Relaxed structures: R-3c Al2O3(01-12) on I-42d SiO2(100)

3 cells of Al2O3(01-12) on 2 of SiO2(100), with [01-1-1] along [010]; the film is strained by +2.5% and −4.5% in the plane and +1.0% along its normal. The learned potential PET-MAD placed the film on the substrate, for up to three pairs of terminations. DFT then relaxed up to 6 Å on each side of the interface, with the rest of the substrate held and the rest of the film rigid, and the same atoms of each slab alone.

The interface (60 Al, 154 O and 32 Si atoms), relaxed in r2SCAN+rVV10:
246
Lattice="4.8856 0 0 0 14.5961 0 0 0 50.4" pbc="T T F"
O 4.088 0.757 6.744
O 4.088 8.055 6.744
O 1.067 2.741 7.418
O 1.067 10.04 7.418
Si 4.718 1.635 7.802
Si 4.718 8.933 7.802
Si 2.17 3.279 8.382
Si 2.17 10.577 8.382
O 3.626 2.753 8.531
O 3.626 10.051 8.531
O 0.542 1.015 9.18
O 1.863 4.591 9.201
O 0.542 8.313 9.18
O 1.863 11.889 9.201
O 3.744 6.358 9.858
O 3.744 13.656 9.858
Si 0.041 0.046 10.366
Si 2.49 5.525 10.411
Si 0.041 7.345 10.366
Si 2.49 12.823 10.411
O 1.292 6.47 10.902
O 1.292 13.768 10.902
O 4.358 0.913 11.607
O 2.968 4.554 11.599
O 4.358 8.211 11.607
O 2.968 11.852 11.599
O 1.221 2.737 12.305
O 1.221 10.035 12.305
Si 0 1.824 12.832
Si 2.443 3.649 12.832
Si 0 9.123 12.832
Si 2.443 10.947 12.832
O 3.664 2.737 13.36
O 3.664 10.035 13.36
O 0.527 0.912 14.054
O 1.916 4.561 14.054
O 0.527 8.21 14.054
O 1.916 11.859 14.054
O 3.664 6.386 14.748
O 3.664 13.684 14.748
Si 0 0 15.275
Si 2.443 5.474 15.275
Si 0 7.298 15.275
Si 2.443 12.772 15.275
O 1.221 6.386 15.802
O 1.221 13.684 15.802
O 4.359 0.912 16.497
O 2.97 4.561 16.497
O 4.359 8.21 16.497
O 2.97 11.859 16.497
O 1.221 2.737 17.191
O 1.221 10.035 17.191
Si 0 1.824 17.718
Si 2.443 3.649 17.718
Si 0 9.123 17.718
Si 2.443 10.947 17.718
O 3.664 2.737 18.245
O 3.664 10.035 18.245
O 0.527 0.912 18.939
O 1.916 4.561 18.939
O 0.527 8.21 18.939
O 1.916 11.859 18.939
O 3.664 6.386 19.634
O 3.664 13.684 19.634
Si 0 0 20.161
Si 2.443 5.474 20.161
Si 0 7.298 20.161
Si 2.443 12.772 20.161
O 1.214 6.366 20.696
O 1.231 13.698 20.686
O 3.058 4.558 21.317
O 4.327 0.847 21.405
O 4.447 8.265 21.401
O 2.88 11.77 21.368
O 1.354 2.572 21.695
Si 2.488 3.504 22.375
Si 0.117 1.85 22.463
O 1.192 10.039 22.558
Si 4.823 9.04 22.787
Si 2.449 11.043 22.759
O 3.79 2.782 22.989
O 3.629 10.04 23.259
O 1.711 4.259 23.565
O 0.754 1.163 23.774
O 2.102 12.284 23.777
O 0.243 7.859 23.895
O 3.487 14.565 24.471
O 3.523 5.826 24.551
Si 2.282 4.879 24.926
Si 2.519 13.33 24.949
Si 4.857 0.616 25.085
Si 4.704 6.82 25.078
O 1.015 5.739 25.556
O 1.104 14.056 25.658
O 2.425 3.71 26.062
O 3.294 12.643 26.1
O 4.728 1.683 26.279
O 4.343 7.617 26.388
Al 3.457 2.567 27.29
Al 1.397 4.591 27.405
O 2.591 0.985 27.493
Al 1.333 14.36 27.539
O 2.715 5.8 27.588
O 0.435 11.448 27.628
O 2.852 10.456 27.666
Al 3.624 12.07 27.694
Al 3.506 7.426 27.899
O 4.681 3.976 27.994
Al 1.187 9.899 28.038
O 4.733 13.848 28.379
O 2.255 3.416 28.534
O 2.092 8.268 28.475
O 2.303 13.179 28.514
O 4.67 8.828 28.638
Al 3.363 0.182 29.201
Al 3.295 4.957 29.183
Al 3.384 9.929 29.344
Al 0.883 12.255 29.283
Al 1.022 2.436 29.434
O 4.123 6.623 29.543
Al 0.931 7.368 29.463
O 4.202 1.826 29.554
O 1.618 5.72 29.747
O 4.056 11.581 29.735
O 1.71 0.851 29.759
O 1.597 10.547 29.772
O 3.32 4.223 30.94
O 0.86 3.299 31.014
O 3.283 9.073 31.011
O 0.872 13.008 31.009
O 3.333 13.993 31.003
O 0.843 8.141 31.076
Al 4.019 2.529 31.323
Al 1.592 0.086 31.373
Al 1.579 4.971 31.371
Al 4.003 7.408 31.394
Al 1.565 9.852 31.426
Al 4.006 12.312 31.383
O 0.221 1.075 32.101
O 2.668 1.61 32.113
O 0.2 5.934 32.099
O 2.656 6.448 32.108
O 0.205 10.797 32.136
O 2.657 11.316 32.129
Al 3.734 0.109 32.83
Al 1.291 2.55 32.832
Al 3.734 4.974 32.83
Al 1.291 7.416 32.832
Al 3.734 9.84 32.83
Al 1.291 12.281 32.832
O 4.438 3.279 33.178
O 1.997 4.244 33.177
O 4.438 8.145 33.178
O 1.997 9.109 33.177
O 4.438 13.01 33.178
O 1.997 13.975 33.177
O 3.65 0.85 34.535
O 1.21 1.81 34.535
O 3.65 5.715 34.535
O 1.21 6.676 34.535
O 3.65 10.58 34.535
O 1.21 11.541 34.535
Al 1.917 0.117 34.881
Al 4.359 2.542 34.883
Al 1.917 4.982 34.881
Al 4.359 7.407 34.883
Al 1.917 9.847 34.881
Al 4.359 12.273 34.883
O 2.994 3.502 35.609
O 0.549 4.024 35.608
O 2.994 8.367 35.609
O 0.549 8.889 35.608
O 2.994 13.232 35.609
O 0.549 13.755 35.608
Al 4.071 0.118 36.337
Al 1.628 2.542 36.336
Al 4.071 4.983 36.337
Al 1.628 7.407 36.336
Al 4.071 9.849 36.337
Al 1.628 12.272 36.336
O 2.332 0.847 36.683
O 4.777 1.811 36.682
O 2.332 5.712 36.683
O 4.777 6.676 36.682
O 2.332 10.577 36.683
O 4.777 11.542 36.682
O 1.544 3.282 38.041
O 3.989 4.243 38.041
O 1.544 8.148 38.041
O 3.989 9.108 38.041
O 1.544 13.013 38.041
O 3.989 13.974 38.041
Al 2.252 0.109 38.388
Al 4.697 2.549 38.387
Al 2.252 4.975 38.388
Al 4.697 7.415 38.387
Al 2.252 9.84 38.388
Al 4.697 12.28 38.387
O 0.888 1.069 39.114
O 3.329 1.591 39.114
O 0.888 5.934 39.114
O 3.329 6.456 39.114
O 0.888 10.8 39.114
O 3.329 11.322 39.114
Al 4.409 0.108 39.838
Al 1.965 2.552 39.839
Al 4.409 4.973 39.838
Al 1.965 7.418 39.839
Al 4.409 9.839 39.838
Al 1.965 12.283 39.839
O 0.229 3.286 40.216
O 2.672 4.24 40.215
O 0.229 8.151 40.216
O 2.672 9.105 40.215
O 0.229 13.016 40.216
O 2.672 13.971 40.215
O 4.363 0.846 41.504
O 1.921 1.813 41.504
O 4.363 5.712 41.504
O 1.921 6.678 41.504
O 4.363 10.577 41.504
O 1.921 11.544 41.504
Al 2.603 0.103 41.945
Al 0.161 2.557 41.945
Al 2.603 4.968 41.945
Al 0.161 7.423 41.945
Al 2.603 9.833 41.945
Al 0.161 12.288 41.945
O 3.683 3.502 42.738
O 1.24 4.022 42.737
O 3.683 8.367 42.738
O 1.24 8.887 42.737
O 3.683 13.233 42.738
O 1.24 13.753 42.737
Al 4.753 0.256 43.25
Al 2.311 2.402 43.25
Al 4.753 5.122 43.25
Al 2.311 7.268 43.25
Al 4.753 9.987 43.25
Al 2.311 12.133 43.25
O 3.123 0.878 43.654
O 0.681 1.78 43.654
O 3.123 5.743 43.654
O 0.681 6.646 43.654
O 3.123 10.608 43.654
O 0.681 11.511 43.654

The strained slab of R-3c Al2O3(01-12) alone (60 Al and 90 O atoms), relaxed in r2SCAN+rVV10:
150
Lattice="4.8856 0 0 0 14.5961 0 0 0 30.24" pbc="T T F"
O 2.855 0.885 7.081
O 0.412 1.788 7.081
O 2.855 5.75 7.081
O 0.412 6.653 7.081
O 2.855 10.616 7.081
O 0.412 11.518 7.081
Al 1.222 0.261 7.481
Al 3.665 2.412 7.481
Al 1.222 5.127 7.481
Al 3.665 7.277 7.481
Al 1.222 9.992 7.481
Al 3.665 12.142 7.481
O 2.292 3.509 8
O 4.734 4.029 8
O 2.292 8.375 8
O 4.734 8.894 8
O 2.292 13.241 7.999
O 4.735 13.759 7.999
Al 3.369 0.112 8.784
Al 0.926 2.561 8.784
Al 3.369 4.977 8.784
Al 0.926 7.427 8.784
Al 3.369 9.842 8.784
Al 0.926 12.292 8.784
O 1.609 0.853 9.228
O 4.051 1.82 9.228
O 1.609 5.718 9.228
O 4.052 6.685 9.228
O 1.609 10.583 9.228
O 4.052 11.551 9.228
O 0.858 3.292 10.512
O 3.301 4.246 10.511
O 0.858 8.157 10.512
O 3.302 9.112 10.511
O 0.858 13.022 10.511
O 3.301 13.977 10.511
Al 1.567 0.114 10.897
Al 4.009 2.558 10.897
Al 1.566 4.979 10.897
Al 4.009 7.424 10.897
Al 1.567 9.845 10.897
Al 4.009 12.289 10.897
O 0.205 1.077 11.626
O 2.647 1.596 11.625
O 0.204 5.942 11.626
O 2.647 6.461 11.625
O 0.204 10.807 11.626
O 2.647 11.326 11.625
Al 3.727 0.116 12.334
Al 1.284 2.557 12.336
Al 3.727 4.981 12.334
Al 1.284 7.423 12.336
Al 3.727 9.847 12.334
Al 1.284 12.288 12.336
O 4.431 3.286 12.682
O 1.99 4.25 12.681
O 4.431 8.151 12.682
O 1.99 9.116 12.681
O 4.431 13.017 12.682
O 1.99 13.981 12.681
O 3.643 0.856 14.04
O 1.203 1.817 14.039
O 3.643 5.722 14.04
O 1.203 6.682 14.039
O 3.643 10.587 14.04
O 1.203 11.548 14.039
Al 1.91 0.123 14.386
Al 4.351 2.549 14.387
Al 1.91 4.989 14.386
Al 4.351 7.414 14.387
Al 1.91 9.854 14.386
Al 4.351 12.279 14.387
O 2.987 3.508 15.113
O 0.542 4.03 15.113
O 2.987 8.374 15.113
O 0.542 8.896 15.113
O 2.987 13.239 15.113
O 0.542 13.761 15.113
Al 4.064 0.124 15.841
Al 1.621 2.549 15.84
Al 4.064 4.99 15.841
Al 1.621 7.414 15.84
Al 4.064 9.855 15.841
Al 1.621 12.279 15.84
O 2.325 0.853 16.188
O 4.77 1.818 16.186
O 2.325 5.719 16.188
O 4.77 6.683 16.186
O 2.325 10.584 16.188
O 4.77 11.549 16.186
O 1.537 3.289 17.545
O 3.982 4.25 17.545
O 1.537 8.154 17.545
O 3.982 9.115 17.545
O 1.537 13.02 17.545
O 3.982 13.981 17.545
Al 2.245 0.116 17.893
Al 4.69 2.556 17.891
Al 2.245 4.981 17.893
Al 4.69 7.421 17.891
Al 2.245 9.847 17.893
Al 4.69 12.287 17.891
O 0.881 1.075 18.619
O 3.322 1.598 18.618
O 0.881 5.941 18.619
O 3.322 6.463 18.618
O 0.881 10.806 18.619
O 3.322 11.328 18.618
Al 4.402 0.114 19.342
Al 1.958 2.559 19.343
Al 4.402 4.98 19.342
Al 1.958 7.424 19.343
Al 4.402 9.845 19.342
Al 1.958 12.29 19.343
O 0.222 3.292 19.72
O 2.665 4.247 19.72
O 0.222 8.158 19.72
O 2.665 9.112 19.72
O 0.222 13.023 19.72
O 2.665 13.977 19.72
O 4.356 0.853 21.008
O 1.914 1.82 21.008
O 4.356 5.718 21.008
O 1.914 6.685 21.008
O 4.356 10.584 21.008
O 1.914 11.551 21.008
Al 2.596 0.109 21.45
Al 0.154 2.564 21.45
Al 2.596 4.975 21.45
Al 0.154 7.429 21.45
Al 2.596 9.84 21.45
Al 0.154 12.295 21.45
O 3.676 3.509 22.242
O 1.233 4.029 22.242
O 3.676 8.374 22.242
O 1.233 8.894 22.242
O 3.676 13.239 22.242
O 1.233 13.759 22.242
Al 4.746 0.263 22.754
Al 2.304 2.409 22.754
Al 4.746 5.128 22.754
Al 2.304 7.274 22.754
Al 4.746 9.994 22.754
Al 2.304 12.14 22.754
O 3.116 0.884 23.159
O 0.674 1.787 23.158
O 3.116 5.75 23.159
O 0.674 6.652 23.158
O 3.116 10.615 23.159
O 0.674 11.518 23.158
